Relaxed structures from a DFT study of interstitial Mg in HfZrO4 (P-1)

They can include metastable forms and reference structures, such as a clean host or a free molecule. Learned potentials proposed many of the starting structures, and made any amorphous part.

A periodic cell (Hf12MgO48Zr12, charge +2), relaxed in r2SCAN:
73
Lattice="-6.0065 5.1987 -5.2178 -6.0416 -5.2094 -5.2139 -3.3502 0.0228 10.493" pbc="T T T"
O -8.551 -0.857 -7.042
Zr -10.294 0.181 -6.704
Hf -7.413 -2.372 -6.347
O -9.029 1.788 -6.081
Hf -7.105 2.886 -6.058
O -10.908 -1.281 -5.296
O -6.346 -3.938 -5.165
O -11.355 1.285 -5.103
O -6.206 1.3 -5.059
O -8.099 -1.745 -4.418
O -8.06 3.486 -4.362
Hf -9.829 -2.808 -4.106
Hf -9.819 2.412 -4.127
Zr -12.029 -0.206 -3.673
Zr -6.934 -0.211 -3.674
O -8.64 0.898 -3.433
O -5.304 -1.385 -2.739
O -10.446 -1.342 -2.699
O -5.291 3.838 -2.667
O -5.854 -3.842 -2.509
O -5.777 1.339 -2.466
O -10.944 1.387 -2.477
O -2.464 -0.993 -1.822
O -7.619 -0.847 -1.776
O -12.733 -0.819 -1.733
O -7.603 4.35 -1.735
Zr -9.366 0.247 -1.498
Zr -4.215 0.202 -1.499
Zr -14.464 0.262 -1.509
Hf -6.465 -2.372 -1.071
Hf -6.437 2.805 -1.051
O -8.18 -3.432 -0.786
O -3.051 1.735 -0.817
O -8.18 1.768 -0.776
O -10.012 -1.256 -0.096
O -4.877 -1.271 -0.1
O -5.358 1.281 0.139
O -10.512 1.304 0.153
O -7.195 -1.714 0.834
O -12.298 -1.762 0.872
O -7.175 3.464 0.853
Hf -8.912 -2.774 1.1
Hf -8.901 2.436 1.111
Zr -11.133 -0.251 1.514
Zr -6.019 -0.19 1.549
Zr -0.877 -0.177 1.601
O -7.759 -4.304 1.805
O -12.941 0.915 1.798
O -7.803 0.888 1.836
O -2.619 0.891 1.817
O -9.577 -1.301 2.52
O -4.445 -1.336 2.519
Mg -12.033 2.432 2.527
O -9.497 3.902 2.585
O -10.079 -3.802 2.733
O -4.933 1.379 2.744
O -10.187 1.494 2.771
O -6.738 -0.815 3.506
Zr -3.335 0.249 3.727
Zr -8.455 0.261 3.732
Hf -5.549 2.836 4.141
Hf -5.569 -2.366 4.16
O -7.337 -3.375 4.416
O -7.304 1.808 4.456
O -9.174 -1.234 5.123
O -4.018 -1.243 5.16
O -4.454 1.322 5.341
O -8.998 4.023 5.269
O -6.326 -1.765 6.118
Hf -8.248 -2.772 6.214
Hf -7.955 2.399 6.426
Zr -5.054 -0.123 6.769
O -6.814 0.866 7.073

A periodic cell (Hf12MgO48Zr12), relaxed in r2SCAN:
73
Lattice="-6.0065 5.1987 -5.2178 -6.0416 -5.2094 -5.2139 -3.3502 0.0228 10.493" pbc="T T T"
O -8.518 -0.866 -6.998
Zr -10.271 0.178 -6.7
Hf -7.371 -2.387 -6.278
Hf -7.403 2.817 -6.33
O -9.183 1.798 -6.073
O -10.918 -1.295 -5.301
O -6.568 1.364 -5.209
O -6.29 -3.989 -5.069
O -11.42 1.258 -5.064
O -8.09 -1.745 -4.402
O -8.174 3.498 -4.413
Hf -4.748 -2.988 -4.074
Hf -9.81 -2.807 -4.095
Hf -9.851 2.381 -4.116
Zr -12.058 -0.231 -3.663
Zr -6.859 -0.174 -3.731
O -8.659 0.904 -3.411
O -5.182 -1.333 -2.808
O -10.454 -1.362 -2.694
O -5.359 3.82 -2.703
O -5.859 -3.844 -2.451
O -5.781 1.34 -2.469
O -10.966 1.361 -2.466
O -7.575 -0.872 -1.783
O -2.452 -0.785 -1.763
O -7.655 4.301 -1.755
O -12.727 -0.841 -1.722
Zr -9.354 0.209 -1.52
Zr -4.218 0.221 -1.473
Zr -14.46 0.199 -1.409
Hf -6.442 2.805 -1.061
Hf -6.471 -2.381 -1.038
O -8.157 1.719 -0.779
O -3.046 1.748 -0.782
O -8.177 -3.452 -0.748
O -10.017 -1.288 -0.081
O -4.927 -1.255 -0.091
O -10.499 1.258 0.096
O -5.361 1.28 0.175
O -7.2 3.457 0.838
O -12.368 -1.785 0.866
O -7.2 -1.736 0.901
Hf -8.916 -2.794 1.14
Hf -8.931 2.382 1.081
Zr -11.187 -0.256 1.515
Zr -0.931 -0.276 1.537
Zr -6.042 -0.173 1.604
O -7.786 -4.344 1.847
O -12.953 0.76 1.828
O -7.787 0.883 1.838
O -2.631 0.888 1.851
O -9.607 -1.344 2.524
O -4.503 -1.347 2.554
O -9.461 3.838 2.582
O -10.198 1.426 2.656
O -10.018 -3.834 2.822
O -4.941 1.358 2.788
O -6.779 -0.779 3.692
Zr -8.687 0.311 3.684
Zr -3.342 0.238 3.752
Hf -5.573 -2.397 4.191
Hf -5.584 2.808 4.195
O -7.35 1.822 4.401
O -7.288 -3.47 4.504
O -9.105 -1.379 5.133
O -3.987 -1.276 5.171
O -9.154 3.928 5.182
O -4.44 1.281 5.396
Mg -7.446 -0.385 5.79
O -6.264 -1.807 6.172
Hf -8.118 2.329 6.279
Zr -4.921 -0.175 6.892
O -6.715 0.882 7.055

A periodic cell (Hf12MgO48Zr12, atomic moments summing to 1.5 μB), relaxed in r2SCAN:
73
Lattice="-6.0065 5.1987 -5.2178 -6.0416 -5.2094 -5.2139 -3.3502 0.0228 10.493" pbc="T T T"
O -8.473 -0.836 -6.955
Zr -10.255 0.203 -6.687
Hf -7.348 -2.399 -6.265
Hf -7.345 2.795 -6.252
O -9.104 1.756 -6.004
O -10.914 -1.291 -5.29
O -6.286 -3.924 -5.07
O -11.409 1.265 -5.066
O -6.319 1.281 -5.109
O -8.074 -1.77 -4.377
O -8.115 3.454 -4.355
Hf -9.836 -2.816 -4.104
Hf -9.835 2.381 -4.102
Zr -12.062 -0.239 -3.658
Zr -6.927 -0.22 -3.668
O -8.67 0.849 -3.414
O -10.459 -1.372 -2.695
O -5.315 -1.38 -2.692
O -5.331 3.836 -2.664
O -10.97 1.349 -2.478
O -5.82 1.344 -2.477
O -5.859 -3.861 -2.446
O -7.63 -0.875 -1.755
O -7.635 4.331 -1.751
O -12.736 -0.865 -1.711
O -2.462 -0.857 -1.728
Zr -9.382 0.2 -1.489
Zr -4.225 0.204 -1.488
Zr -14.501 0.212 -1.436
Hf -6.47 -2.391 -1.041
Hf -6.463 2.809 -1.046
O -8.196 -3.455 -0.773
O -8.182 1.739 -0.805
O -3.041 1.76 -0.816
O -10.049 -1.293 -0.079
O -4.909 -1.271 -0.067
O -10.513 1.268 0.091
O -5.36 1.273 0.147
O -7.207 3.465 0.828
O -12.381 -1.784 0.886
O -7.231 -1.733 0.867
Hf -8.948 -2.82 1.117
Hf -8.974 2.437 1.071
Zr -11.178 -0.219 1.546
Zr -6.045 -0.206 1.58
Zr -0.917 -0.221 1.564
O -7.805 -4.355 1.836
O -12.972 0.787 1.841
O -7.803 0.905 1.784
O -2.648 0.873 1.82
O -9.6 -1.41 2.539
O -4.475 -1.358 2.543
O -9.367 3.787 2.647
O -10.326 1.481 2.654
O -10.07 -3.801 2.812
O -4.957 1.359 2.766
O -6.772 -0.826 3.541
Zr -8.783 0.292 3.486
Zr -3.362 0.231 3.751
Hf -5.574 -2.424 4.166
Hf -5.594 2.795 4.2
O -7.295 -3.456 4.483
O -7.299 1.658 4.517
O -3.983 -1.282 5.147
O -9.036 -1.189 5.193
O -9.127 3.943 5.237
Mg -7.134 -0.174 5.379
O -4.467 1.268 5.385
O -6.329 -1.766 6.11
Hf -8.06 -2.873 6.407
Hf -8.077 2.447 6.387
Zr -4.914 -0.226 6.952
O -6.9 0.812 7.032

A periodic cell (Hf12MgO48Zr12, charge -2), relaxed in r2SCAN:
73
Lattice="-6.0065 5.1987 -5.2178 -6.0416 -5.2094 -5.2139 -3.3502 0.0228 10.493" pbc="T T T"
O -8.491 -0.865 -6.946
Zr -10.25 0.208 -6.702
Hf -7.323 2.83 -6.273
Hf -7.354 -2.424 -6.238
O -9.066 1.751 -6.031
O -10.932 -1.276 -5.288
O -6.303 -3.919 -5.084
O -11.37 1.277 -5.074
O -6.292 1.279 -5.079
O -8.092 3.455 -4.378
O -8.144 -1.741 -4.333
Hf -9.86 -2.825 -4.093
Hf -4.72 2.315 -4.096
Hf -9.825 2.391 -4.098
Zr -12.056 -0.203 -3.612
Zr -6.943 -0.229 -3.648
O -8.671 0.87 -3.396
O -10.463 -1.355 -2.655
O -5.365 -1.375 -2.651
O -5.306 3.827 -2.683
O -5.84 -3.86 -2.454
O -5.892 1.358 -2.454
O -10.937 1.369 -2.423
O -7.626 4.334 -1.759
O -7.657 -0.871 -1.746
O -12.786 -0.814 -1.683
O -2.488 -0.841 -1.732
Zr -4.245 0.217 -1.481
Zr -9.392 0.226 -1.445
Hf -6.506 -2.396 -1.017
Hf -6.47 2.828 -1.035
O -8.223 -3.478 -0.786
O -8.184 1.753 -0.764
O -3.083 1.745 -0.741
O -10.027 -1.283 -0.057
O -4.906 -1.283 -0.073
Mg -13.298 -0.165 0.112
O -5.41 1.281 0.143
O -10.504 1.249 0.188
O -7.266 -1.687 0.81
O -12.409 -1.715 0.867
O -7.232 3.496 0.867
Hf -9.032 -2.829 1.123
Hf -8.962 2.393 1.125
Zr -0.907 -0.205 1.544
Zr -6.06 -0.236 1.553
Zr -10.953 -0.296 1.717
O -7.598 -4.138 1.796
O -12.949 0.779 1.794
O -7.802 0.882 1.842
O -2.647 0.864 1.815
O -4.444 -1.355 2.519
O -10.585 -3.599 2.641
O -9.546 3.761 2.582
O -9.371 -1.359 2.671
O -4.956 1.374 2.717
O -10.125 1.378 2.789
Zr -8.817 -4.821 3.29
O -6.716 -0.828 3.507
Zr -3.387 0.215 3.748
Zr -8.499 0.243 3.772
Hf -5.631 -2.387 4.213
Hf -5.564 2.798 4.159
O -7.309 -3.506 4.518
O -7.301 1.779 4.479
O -4.024 -1.293 5.13
O -9.076 3.995 5.207
O -9.138 -1.243 5.253
O -4.577 1.302 5.262
O -6.343 -1.78 6.113
Hf -8.072 -2.736 6.388
Zr -5.094 -0.152 6.803
O -6.997 0.804 7.06

A periodic cell (Hf12MgO48Zr12, charge -1, atomic moments summing to 0.8 μB), relaxed in r2SCAN:
73
Lattice="-6.0065 5.1987 -5.2178 -6.0416 -5.2094 -5.2139 -3.3502 0.0228 10.493" pbc="T T T"
O -8.529 -0.869 -6.995
Zr -10.277 0.178 -6.702
Hf -7.353 -2.372 -6.279
Hf -7.394 2.809 -6.327
O -9.184 1.793 -6.071
O -10.919 -1.291 -5.294
O -6.564 1.363 -5.198
O -6.313 -3.991 -5.081
O -11.426 1.262 -5.068
O -8.08 -1.74 -4.391
O -8.176 3.493 -4.406
Hf -9.803 -2.807 -4.094
Hf -9.856 2.385 -4.116
Zr -12.069 -0.232 -3.657
Zr -6.844 -0.175 -3.723
O -8.66 0.905 -3.414
O -5.205 -1.355 -2.782
O -10.446 -1.36 -2.694
O -5.359 3.811 -2.691
O -5.865 -3.854 -2.459
O -5.795 1.338 -2.463
O -10.972 1.365 -2.472
O -7.58 -0.863 -1.777
O -7.653 4.306 -1.751
O -12.717 -0.827 -1.722
O -2.441 -0.795 -1.748
Zr -14.523 0.189 -1.453
Zr -9.356 0.216 -1.524
Zr -4.198 0.233 -1.481
Hf -6.459 -2.374 -1.054
Hf -6.448 2.806 -1.053
O -8.173 -3.435 -0.767
O -8.158 1.716 -0.783
O -3.031 1.753 -0.766
O -10.018 -1.278 -0.083
O -4.92 -1.251 -0.088
O -10.505 1.254 0.097
O -5.356 1.284 0.172
O -7.203 3.457 0.834
O -12.365 -1.792 0.87
O -7.196 -1.735 0.895
Hf -8.928 -2.78 1.126
Hf -8.955 2.387 1.09
Zr -11.196 -0.254 1.517
Zr -0.927 -0.274 1.54
Zr -6.045 -0.174 1.602
O -7.816 -4.361 1.814
O -12.97 0.738 1.827
O -7.789 0.888 1.836
O -2.637 0.883 1.85
O -9.597 -1.309 2.519
O -4.506 -1.344 2.548
O -9.374 3.754 2.631
O -10.226 1.398 2.665
O -10.038 -3.747 2.792
O -4.951 1.365 2.779
O -6.776 -0.78 3.674
Zr -8.684 0.318 3.686
Zr -3.351 0.24 3.761
Hf -5.59 -2.404 4.199
Hf -5.586 2.816 4.195
O -7.343 1.82 4.412
O -7.295 -3.484 4.484
O -9.078 -1.379 5.139
O -3.973 -1.286 5.154
O -9.158 3.926 5.207
O -4.426 1.294 5.372
Mg -7.374 -0.361 5.774
O -6.292 -1.859 6.167
Hf -8.118 2.324 6.291
Hf -8.091 -2.966 6.394
Zr -4.877 -0.184 6.918
O -6.738 0.895 7.096

A periodic cell (Hf12MgO48Zr12, charge +1, atomic moments summing to 0.8 μB), relaxed in r2SCAN:
73
Lattice="-6.0065 5.1987 -5.2178 -6.0416 -5.2094 -5.2139 -3.3502 0.0228 10.493" pbc="T T T"
O -8.457 -0.825 -6.951
Zr -10.249 0.206 -6.688
Hf -7.364 -2.414 -6.258
Hf -7.354 2.804 -6.25
O -9.101 1.763 -6.004
O -10.91 -1.291 -5.295
O -6.269 -3.921 -5.064
O -11.403 1.266 -5.069
O -6.314 1.276 -5.119
O -8.075 -1.78 -4.379
O -8.109 3.455 -4.355
Hf -4.721 -2.889 -4.068
Hf -9.844 -2.816 -4.1
Hf -9.831 2.381 -4.1
Zr -12.05 -0.234 -3.667
Zr -6.94 -0.22 -3.672
O -8.673 0.844 -3.414
O -10.465 -1.37 -2.694
O -5.315 -1.37 -2.692
O -5.328 3.847 -2.676
O -10.971 1.347 -2.476
O -5.801 1.349 -2.484
O -5.854 -3.854 -2.448
O -7.63 -0.872 -1.754
O -12.75 -0.885 -1.721
O -2.468 -0.846 -1.737
O -7.632 4.333 -1.749
Zr -9.386 0.192 -1.486
Zr -4.243 0.202 -1.481
Zr -14.443 0.225 -1.404
Hf -6.452 2.81 -1.056
Hf -6.474 -2.39 -1.038
O -8.204 -3.462 -0.766
O -8.183 1.749 -0.809
O -3.055 1.76 -0.825
O -10.049 -1.305 -0.075
O -4.909 -1.272 -0.064
O -10.505 1.269 0.091
O -5.365 1.271 0.15
O -7.201 3.462 0.83
O -12.386 -1.776 0.883
O -7.232 -1.738 0.868
Hf -8.933 -2.831 1.12
Hf -8.94 2.42 1.056
Zr -11.17 -0.217 1.548
Zr -6.041 -0.211 1.584
Zr -0.918 -0.219 1.562
O -12.95 0.818 1.846
O -7.801 0.893 1.783
O -2.647 0.872 1.821
O -7.783 -4.343 1.861
O -9.612 -1.462 2.548
O -4.465 -1.359 2.555
O -10.297 1.513 2.644
O -9.456 3.851 2.603
O -10.067 -3.885 2.836
O -4.95 1.354 2.775
O -6.778 -0.835 3.54
Zr -8.804 0.261 3.468
Zr -3.35 0.227 3.744
Hf -5.557 -2.42 4.159
Hf -5.598 2.789 4.203
O -7.283 -3.446 4.504
O -7.308 1.661 4.505
O -4.002 -1.277 5.181
O -9.041 -1.203 5.197
O -9.121 3.946 5.213
Mg -7.209 -0.172 5.368
O -4.49 1.242 5.409
O -6.311 -1.701 6.111
Hf -8.08 2.456 6.375
Zr -4.939 -0.219 6.939
O -6.876 0.808 7.015

A periodic cell (Hf12MgO48Zr12, charge +2), relaxed in r2SCAN:
73
Lattice="-6.0065 5.1987 -5.2178 -6.0416 -5.2094 -5.2139 -3.3502 0.0228 10.493" pbc="T T T"
O -8.529 -0.834 -6.954
Zr -10.25 0.239 -6.724
Hf -7.367 -2.39 -6.298
Hf -7.34 2.813 -6.316
O -9.093 1.783 -6.007
O -10.966 -1.256 -5.333
O -6.303 -3.91 -5.074
O -6.243 1.3 -5.117
O -11.343 1.301 -5.019
O -8.05 3.428 -4.376
O -8.125 -1.802 -4.343
Hf -9.746 2.374 -4.031
Zr -6.84 -0.147 -3.692
Zr -6.875 4.924 -3.73
Zr -12.08 -0.213 -3.64
O -8.606 0.838 -3.392
Mg -7.784 -2.808 -2.731
O -10.458 -1.382 -2.709
O -5.263 -1.321 -2.669
O -5.321 3.883 -2.725
O -5.979 -3.731 -2.453
O -5.833 1.375 -2.51
O -10.916 1.336 -2.429
O -7.604 -1.018 -1.818
O -2.472 -0.83 -1.759
O -7.652 4.337 -1.8
O -12.764 -0.845 -1.741
Zr -14.508 0.249 -1.463
Zr -9.354 0.196 -1.469
Zr -4.205 0.244 -1.535
Hf -6.508 2.83 -1.094
O -8.161 -3.411 -0.836
Hf -6.251 -2.318 -0.792
O -8.188 1.72 -0.783
O -3.094 1.809 -0.837
O -10.014 -1.272 -0.073
O -4.792 -1.201 0.025
O -5.444 1.275 0.09
O -10.5 1.28 0.174
O -7.203 3.463 0.831
O -12.329 -1.722 0.87
O -7.202 -1.705 0.89
Hf -3.99 2.414 0.974
Hf -8.963 -2.785 1.126
Hf -8.93 2.398 1.14
Zr -11.162 -0.189 1.583
Zr -6.017 -0.174 1.639
O -7.78 -4.299 1.818
O -2.675 0.911 1.786
O -12.953 0.882 1.869
O -7.764 0.886 1.853
O -9.586 -1.336 2.55
O -9.548 3.865 2.548
O -4.426 -1.364 2.583
O -4.953 1.367 2.74
O -10.083 -3.815 2.779
O -10.078 1.377 2.779
O -6.735 -0.845 3.518
Zr -8.479 0.246 3.762
Zr -3.378 0.196 3.762
Hf -5.569 -2.397 4.201
Hf -5.566 2.838 4.175
O -7.321 -3.425 4.469
O -7.278 1.78 4.459
O -4 -1.27 5.168
O -9.167 -1.238 5.194
O -9.109 3.96 5.154
O -4.446 1.293 5.363
O -6.3 -1.743 6.107
Hf -8.006 2.431 6.347
Hf -8.031 -2.76 6.361
Zr -5.121 -0.197 6.79
O -6.863 0.897 7.049

A periodic cell (Hf12MgO48Zr12, charge +2), relaxed in r2SCAN:
73
Lattice="-6.0065 5.1987 -5.2178 -6.0416 -5.2094 -5.2139 -3.3502 0.0228 10.493" pbc="T T T"
O -8.53 -0.898 -6.987
Zr -10.246 0.199 -6.706
Hf -7.352 -2.414 -6.29
Hf -7.327 2.791 -6.277
O -9.063 1.723 -5.991
O -10.898 -1.306 -5.271
O -6.255 -3.954 -5.084
O -6.259 1.251 -5.082
O -11.393 1.219 -5.044
O -8.102 -1.763 -4.406
O -8.086 3.454 -4.368
Hf -9.828 -2.811 -4.177
Hf -9.783 2.367 -4.121
Zr -6.908 -0.252 -3.682
Zr -11.82 -0.228 -3.505
O -8.645 0.845 -3.373
O -5.327 -1.399 -2.708
O -5.335 3.817 -2.683
O -10.37 -1.396 -2.621
O -5.846 -3.884 -2.463
O -5.821 1.322 -2.483
O -10.908 1.352 -2.411
O -2.488 -0.9 -1.779
O -7.622 -0.924 -1.741
O -12.72 -0.836 -1.695
O -7.648 4.34 -1.685
Zr -4.236 0.172 -1.508
Zr -14.494 0.205 -1.441
Zr -9.298 0.217 -1.422
Hf -6.482 -2.449 -1.059
Hf -6.407 2.756 -1.068
O -3.039 1.722 -0.819
O -8.223 -3.614 -0.729
O -8.131 1.729 -0.717
O -4.93 -1.333 -0.103
O -10.026 -1.275 -0.021
O -5.362 1.238 0.099
O -10.476 1.302 0.19
Mg -8.017 4.988 0.181
O -7.258 -1.8 0.835
O -12.357 -1.749 0.894
O -7.135 3.452 0.903
Hf -9.007 -2.776 1.154
Hf -8.931 2.324 1.194
Zr -6.098 -0.263 1.485
Zr -11.171 -0.216 1.603
Zr -0.871 -0.231 1.553
O -7.761 -4.394 1.792
O -7.792 0.819 1.831
O -2.643 0.876 1.779
O -12.893 0.878 1.867
O -4.469 -1.358 2.488
O -9.576 -1.356 2.581
O -9.525 3.842 2.558
O -5.046 1.418 2.658
O -10.051 -3.85 2.77
O -10.059 1.351 2.807
O -6.703 -0.85 3.48
Zr -3.592 0.27 3.487
Zr -8.47 0.207 3.791
Hf -5.579 -2.39 4.208
Hf -5.589 2.825 4.23
O -7.29 -3.44 4.44
O -7.304 1.762 4.465
O -9.12 -1.286 5.18
O -3.871 -1.186 5.16
O -9.115 3.931 5.186
O -4.516 1.295 5.339
O -6.277 -1.755 6.077
Hf -8.043 -2.808 6.372
Hf -8.042 2.384 6.38
Zr -5.148 -0.208 6.81
O -6.875 0.857 7.063

A periodic cell (Hf12MgO48Zr12, charge +1, atomic moments summing to 0.7 μB), relaxed in r2SCAN:
73
Lattice="-6.0065 5.1987 -5.2178 -6.0416 -5.2094 -5.2139 -3.3502 0.0228 10.493" pbc="T T T"
O -8.538 -0.89 -7.035
Zr -10.293 0.184 -6.791
Hf -7.365 -2.392 -6.319
Hf -7.346 2.798 -6.295
O -9.103 1.727 -6.088
O -10.831 -1.314 -5.282
O -11.638 1.246 -5.273
O -6.281 -3.928 -5.148
O -6.273 1.278 -5.112
O -8.093 -1.736 -4.394
Hf -10.069 2.229 -4.387
O -8.129 3.41 -4.35
Hf -9.79 -2.822 -4.094
Zr -12.03 -0.21 -3.674
Zr -6.942 -0.191 -3.702
O -8.645 1.001 -3.356
O -10.44 -1.371 -2.665
O -5.365 -1.335 -2.744
O -5.309 3.849 -2.714
O -5.868 -3.833 -2.578
O -11.011 1.34 -2.487
O -5.831 1.387 -2.469
Mg -8.529 2.819 -2.469
O -2.512 -0.891 -1.789
O -7.682 -0.82 -1.787
O -7.588 4.316 -1.757
O -12.774 -0.866 -1.749
Zr -14.504 0.23 -1.497
Zr -9.438 0.157 -1.483
Zr -4.225 0.214 -1.524
Hf -6.531 -2.367 -1.146
Hf -6.273 2.82 -0.947
O -8.278 -3.386 -0.828
O -3.043 1.739 -0.795
O -8.188 1.817 -0.844
O -10.06 -1.277 -0.057
O -4.937 -1.294 -0.136
O -10.476 1.29 0.136
O -5.34 1.26 0.144
O -7.21 -1.754 0.818
O -12.371 -1.739 0.85
O -7.146 3.412 0.858
Hf -8.951 -2.803 1.128
Hf -8.911 2.406 1.122
Zr -6.031 -0.237 1.536
Zr -0.872 -0.178 1.477
Zr -11.174 -0.21 1.559
O -7.801 -4.329 1.799
O -7.762 0.848 1.777
O -12.899 0.889 1.804
O -2.614 0.862 1.82
O -4.328 -1.459 2.511
O -9.568 -1.344 2.534
O -9.56 3.849 2.534
O -10.1 -3.834 2.759
O -4.933 1.343 2.754
O -10.054 1.37 2.766
O -6.701 -0.855 3.44
Zr -8.478 0.221 3.73
Zr -3.377 0.301 3.758
Hf -5.6 -2.392 4.176
Hf -5.595 2.823 4.174
O -7.32 -3.433 4.43
O -7.306 1.747 4.444
O -9.14 -1.252 5.138
O -3.985 -1.26 5.126
O -9.148 3.946 5.158
O -4.5 1.291 5.37
O -6.327 -1.728 6.06
Hf -8.069 -2.781 6.327
Hf -8.039 2.401 6.35
Zr -5.137 -0.212 6.776
O -6.879 0.883 7.06

A periodic cell (Hf12MgO48Zr12, atomic moments summing to 1.5 μB), relaxed in r2SCAN:
73
Lattice="-6.0065 5.1987 -5.2178 -6.0416 -5.2094 -5.2139 -3.3502 0.0228 10.493" pbc="T T T"
O -8.493 -0.872 -6.993
Zr -10.241 0.195 -6.738
Hf -7.331 -2.407 -6.307
Hf -7.323 2.79 -6.305
O -9.083 1.744 -6.037
O -10.844 -1.308 -5.306
Mg -13.489 0.107 -5.263
O -6.245 -3.953 -5.122
O -11.456 1.198 -5.106
O -6.248 1.262 -5.119
O -8.059 -1.783 -4.407
O -8.078 3.427 -4.383
Hf -9.823 -2.812 -4.163
Hf -9.812 2.372 -4.146
Zr -6.905 -0.235 -3.717
O -8.681 0.812 -3.454
Zr -11.735 -0.281 -3.423
O -5.294 -1.37 -2.743
O -5.302 3.833 -2.715
O -10.196 -1.477 -2.574
O -5.841 -3.849 -2.499
O -5.793 1.342 -2.533
O -10.906 1.405 -2.451
O -2.461 -0.885 -1.796
O -7.543 -0.807 -1.757
O -12.703 -0.892 -1.697
O -7.577 4.382 -1.734
Zr -14.465 0.202 -1.488
Zr -9.331 0.212 -1.467
Zr -4.198 0.201 -1.541
Hf -6.448 -2.349 -1.096
Hf -6.395 2.751 -1.092
O -8.178 -3.452 -0.797
O -3.009 1.732 -0.846
O -8.131 1.769 -0.799
O -4.87 -1.3 -0.122
O -9.998 -1.27 -0.008
O -5.343 1.26 0.057
O -10.466 1.289 0.162
O -7.211 -1.754 0.825
O -7.17 3.525 0.791
O -12.329 -1.746 0.891
Hf -8.937 -2.77 1.134
Hf -8.881 2.396 1.103
Zr -6.013 -0.216 1.515
Zr -0.888 -0.22 1.517
Zr -11.134 -0.205 1.575
O -2.653 0.846 1.747
O -7.738 -4.379 1.767
O -7.783 0.846 1.795
O -12.885 0.867 1.835
O -4.438 -1.406 2.488
O -9.509 3.844 2.535
O -9.544 -1.352 2.566
O -5.116 1.432 2.642
O -10.031 -3.845 2.756
O -10.052 1.366 2.778
O -6.687 -0.836 3.475
Zr -3.571 0.239 3.539
Zr -8.446 0.234 3.746
Hf -5.553 -2.383 4.186
Hf -5.5 2.779 4.222
O -7.275 -3.459 4.43
O -7.269 1.753 4.463
O -3.975 -1.251 5.132
O -9.101 -1.27 5.152
O -9.109 3.935 5.157
O -4.487 1.291 5.363
O -6.297 -1.753 6.078
Hf -8.032 -2.81 6.343
Hf -8.007 2.396 6.345
Zr -5.1 -0.221 6.766
O -6.84 0.867 7.042

A periodic cell (Hf12MgO48Zr12, charge -1, atomic moments summing to 0.7 μB), relaxed in r2SCAN:
73
Lattice="-6.0065 5.1987 -5.2178 -6.0416 -5.2094 -5.2139 -3.3502 0.0228 10.493" pbc="T T T"
Mg -10.458 0.239 -7.27
O -8.608 -0.809 -6.966
Hf -7.379 -2.398 -6.336
Hf -7.403 2.834 -6.305
O -9.115 1.722 -6.025
O -10.937 -1.334 -5.31
O -6.318 -3.923 -5.194
O -6.243 1.334 -5.104
O -11.53 1.406 -5.094
Zr -9.185 -0.114 -4.989
O -8.165 3.514 -4.456
O -8.084 -1.886 -4.346
Hf -9.932 2.497 -4.108
Zr -12.028 -0.133 -3.719
Zr -6.827 -0.174 -3.599
O -8.572 1.086 -3.333
O -10.316 -1.231 -2.817
O -5.413 3.866 -2.785
O -5.239 -1.394 -2.674
O -5.974 -3.8 -2.612
O -5.795 1.417 -2.458
O -10.97 1.422 -2.44
O -12.728 -0.804 -1.769
O -2.517 -0.837 -1.811
O -7.673 4.363 -1.787
O -7.623 -0.807 -1.748
Zr -4.27 0.231 -1.51
Zr -14.517 0.26 -1.513
Zr -9.367 0.29 -1.461
Hf -6.474 -2.41 -1.104
Hf -6.467 2.887 -1.075
O -8.261 -3.395 -0.822
O -8.174 1.791 -0.758
O -3.079 1.758 -0.824
O -10.072 -1.214 -0.096
O -4.944 -1.228 -0.086
O -5.43 1.267 0.121
O -10.509 1.341 0.153
O -7.283 -1.683 0.825
O -7.227 3.528 0.818
O -12.357 -1.719 0.879
Hf -8.982 -2.767 1.1
Hf -3.86 2.311 1.097
Hf -8.937 2.462 1.11
Zr -6.118 -0.181 1.529
Zr -0.951 -0.191 1.476
Zr -11.206 -0.134 1.556
O -12.918 0.932 1.643
O -7.826 -4.279 1.792
O -2.732 0.795 1.778
O -7.819 0.933 1.836
O -9.633 -1.311 2.538
O -4.534 -1.277 2.539
O -9.58 3.897 2.519
O -10.126 -3.803 2.735
O -10.121 1.402 2.776
O -4.981 1.452 2.751
O -6.801 -0.796 3.468
Zr -3.378 0.26 3.727
Zr -8.532 0.283 3.764
Hf -5.631 -2.326 4.165
Hf -5.601 2.871 4.179
O -7.365 -3.367 4.362
O -7.309 1.819 4.435
O -9.149 -1.24 5.136
O -4.037 -1.223 5.132
O -9.152 3.975 5.116
O -4.517 1.329 5.354
O -6.366 -1.686 6.044
Hf -8.122 -2.757 6.302
Hf -8.062 2.454 6.353
Zr -5.178 -0.178 6.758
O -6.914 0.9 7.031
